Relaxed point defects in AlIn4As4Sb (I-4)

Each is one defect in a periodic cell, named by the atoms that it adds and removes. Nearby atoms may have rearranged, and its site needn't be the most stable one. Unless it was free, the lattice is the bulk crystal's, which may come from another functional.

One interstitial In atom (Al5As20In21Sb5, charge -2, atomic moments summing to 0.5 μB), relaxed in r2SCAN:
51
Lattice="0 9.6426 0 -9.6426 0 0 -4.8213 4.8213 15.2631" pbc="T T T"
In -7.627 3.793 0.008
In -2.129 5.837 0.055
As -8.836 1.823 1.313
As -0.958 7.794 1.39
Sb -4.909 9.579 1.523
As -3.091 3.894 1.578
As -6.68 5.692 1.579
In -1.101 2.75 2.9
In -8.692 6.788 2.928
In -7.029 0.99 3.026
Al -4.951 4.669 3.028
In -2.864 8.478 3.092
As -5.701 2.767 4.389
As -1.59 10.316 4.448
As -3.958 6.456 4.509
Sb -9.659 4.742 4.569
As -7.774 8.621 4.591
In -5.841 7.554 6.041
Al -9.45 9.666 6.033
In -7.51 3.726 6.08
In -11.481 6.057 6.228
In -2.944 11.421 6.365
In -4.294 4.202 6.507
Sb -4.832 9.657 7.542
As -8.629 11.472 7.494
As -10.545 8.105 7.562
As -6.776 5.743 7.743
As -12.179 5.017 8.578
In -10.98 12.238 8.622
In -8.758 6.911 9.119
In -6.81 10.701 9.218
Al -4.92 5.055 9.263
In -12.566 8.623 9.286
Sb -9.722 4.684 10.563
As -5.731 12.737 10.569
As -11.484 10.587 10.731
As -4.072 6.77 10.803
As -7.868 8.804 10.772
In -13.44 11.75 12.064
In -7.66 3.906 12.241
In -11.659 5.831 12.237
Al -9.688 9.695 12.17
In -5.973 7.737 12.275
As -10.553 7.845 13.594
As -8.766 11.492 13.593
Sb -4.85 9.766 13.757
As -12.683 13.586 13.817
As -6.689 5.744 13.858
In -10.708 12.388 15.134
In -8.705 6.809 15.187
Al -4.886 14.44 15.224

One interstitial In atom (Al5As20In21Sb5, charge -4, atomic moments summing to 0.5 μB), loosely relaxed in r2SCAN:
51
Lattice="0 9.6426 0 -9.6426 0 0 -4.8213 4.8213 15.2631" pbc="T T T"
In -2.097 5.883 0.054
As -8.886 1.865 1.279
As -0.976 7.834 1.431
Sb -4.922 9.594 1.522
As -3.08 3.949 1.579
As -6.704 5.728 1.569
In -1.086 2.842 2.948
In -7.11 0.948 2.963
Al -4.989 4.662 3.004
In -8.706 6.814 2.963
In -2.94 8.419 3.194
As -5.746 2.718 4.226
As -1.508 10.314 4.372
As -4.01 6.316 4.622
As -7.771 8.636 4.629
Sb -9.541 4.755 4.65
In -7.315 3.706 6.134
In -5.85 7.544 6.102
Al -9.46 9.697 6.06
In -11.478 5.932 6.294
In -2.799 11.445 6.316
In -4.318 4.067 6.495
As -10.616 8.113 7.527
Sb -4.769 9.698 7.499
As -8.567 11.488 7.502
As -6.865 5.814 7.814
As -12.143 4.888 8.631
In -10.97 12.09 8.619
Al -4.921 5.009 9.146
In -8.808 7.007 9.113
In -6.747 10.692 9.185
In -2.951 8.615 9.3
Sb -9.743 4.725 10.525
As -5.741 12.751 10.54
As -4.103 6.719 10.753
As -7.864 8.85 10.781
As -11.497 10.558 10.784
In -3.817 11.785 12.05
In -7.68 3.944 12.204
In -11.669 5.843 12.218
In -5.975 7.716 12.25
Al -9.67 9.716 12.194
As -10.545 7.857 13.586
As -8.755 11.526 13.589
Sb -4.853 9.767 13.727
As -12.697 13.605 13.814
As -6.712 5.75 13.87
In -10.707 12.418 15.125
In -8.713 6.835 15.22
Al -4.904 14.442 15.227
In -12.441 8.636 15.257

One interstitial Al atom (Al6As20In20Sb5, charge -4, atomic moments summing to 0.5 μB), loosely relaxed in r2SCAN:
51
Lattice="0 9.6426 0 -9.6426 0 0 -4.8213 4.8213 15.2631" pbc="T T T"
In -7.602 3.772 0.042
In -3.899 1.903 0.105
In -2.1 5.867 0.087
As -8.813 1.769 1.299
As -0.834 7.789 1.356
As -6.651 5.715 1.521
As -2.982 3.913 1.629
Sb -4.605 9.351 1.78
Al -5.011 4.544 2.929
In -7.03 10.241 2.856
In -10.549 2.889 3.005
In -8.682 6.647 2.982
In -2.436 8.171 3.479
As -5.951 2.598 3.984
As -1.637 10.494 4.467
As -7.981 8.601 4.678
Sb -9.395 4.665 4.815
As -4.496 5.83 4.9
In -3.805 1.851 5.481
In -1.909 6.375 5.607
Al -9.64 9.775 6.129
In -6.126 7.435 6.175
In -6.981 3.549 6.343
Al -4.302 4.079 6.583
Sb -4.882 9.647 7.414
As -10.585 8.019 7.55
As -8.773 11.591 7.535
As -6.891 5.734 8.023
As -2.656 4.883 8.162
In -10.808 2.889 8.988
In -6.837 10.745 9.135
In -8.738 7.137 9.191
In -2.911 8.698 9.176
Al -4.853 5.044 9.282
As -5.701 12.722 10.568
Sb -9.674 4.901 10.657
As -4.028 6.83 10.742
As -11.505 10.599 10.738
As -7.827 8.946 10.87
In -13.447 11.735 12.122
In -7.631 3.864 12.224
Al -9.707 9.72 12.219
In -11.697 5.911 12.273
In -5.952 7.709 12.263
As -8.756 11.511 13.601
As -10.504 7.848 13.652
Sb -4.839 9.725 13.783
As -12.632 13.608 13.812
As -6.726 5.729 13.851
Al -4.877 4.793 15.173
In -10.619 12.483 15.188

Sb in place of one In atom (Al5As20In19Sb6, charge -6), loosely relaxed in r2SCAN:
50
Lattice="0 9.6426 0 -9.6426 0 0 -4.8213 4.8213 15.2631" pbc="T T T"
As -8.818 1.7 1.333
Sb -4.723 9.964 1.292
As -1.014 7.764 1.367
Sb -7.22 4.251 1.519
As -2.948 4.02 1.683
As -6.201 6.777 2.044
In -1.05 2.635 2.906
Al -4.956 4.7 2.942
In -8.661 6.995 2.891
In -2.955 8.577 3.025
In -6.89 10.577 3.005
Sb -9.437 4.72 4.379
As -5.626 2.836 4.503
As -3.868 6.487 4.473
As -1.845 10.435 4.679
As -7.878 8.772 4.753
In -5.811 7.534 5.95
In -3.767 1.953 6.107
In -7.497 3.699 6.142
In -11.498 5.729 6.069
Al -9.68 9.623 6.157
As -10.542 7.766 7.552
As -8.778 11.438 7.552
As -2.921 3.885 7.722
As -6.611 5.65 7.711
Sb -4.834 9.539 7.676
Al -4.778 4.75 9.123
In -8.573 6.83 9.108
In -10.651 12.4 9.162
In -12.411 8.538 9.269
In -6.919 10.57 9.256
As -5.719 12.563 10.531
As -3.967 6.571 10.564
Sb -9.62 4.787 10.762
As -11.469 10.485 10.791
As -7.864 8.684 10.872
In -3.939 11.434 12.206
In -11.709 5.931 12.333
In -5.769 7.689 12.269
Al -9.744 9.468 12.31
In -7.532 13.314 12.327
As -8.724 11.322 13.643
As -12.801 13.527 13.683
As -6.667 5.671 13.8
As -11.042 8.017 13.824
Sb -13.898 9.317 14.033
In -8.611 7.331 14.861
In -10.612 12.691 14.946
In -6.64 10.471 15.141
Al -4.891 14.363 15.215
